Relaxed crystal structures

CdPdO3 (R-3), relaxed in r2SCAN:
{"group": "R-3", "cell": {"a": 5.323, "c": 14.903}, "sites": [["Cd", "6c", 0, 0, 0.1343], ["Pd", "6c", 0, 0, 0.339], ["O", "18f", 0.0329, 0.3171, 0.2586]]}
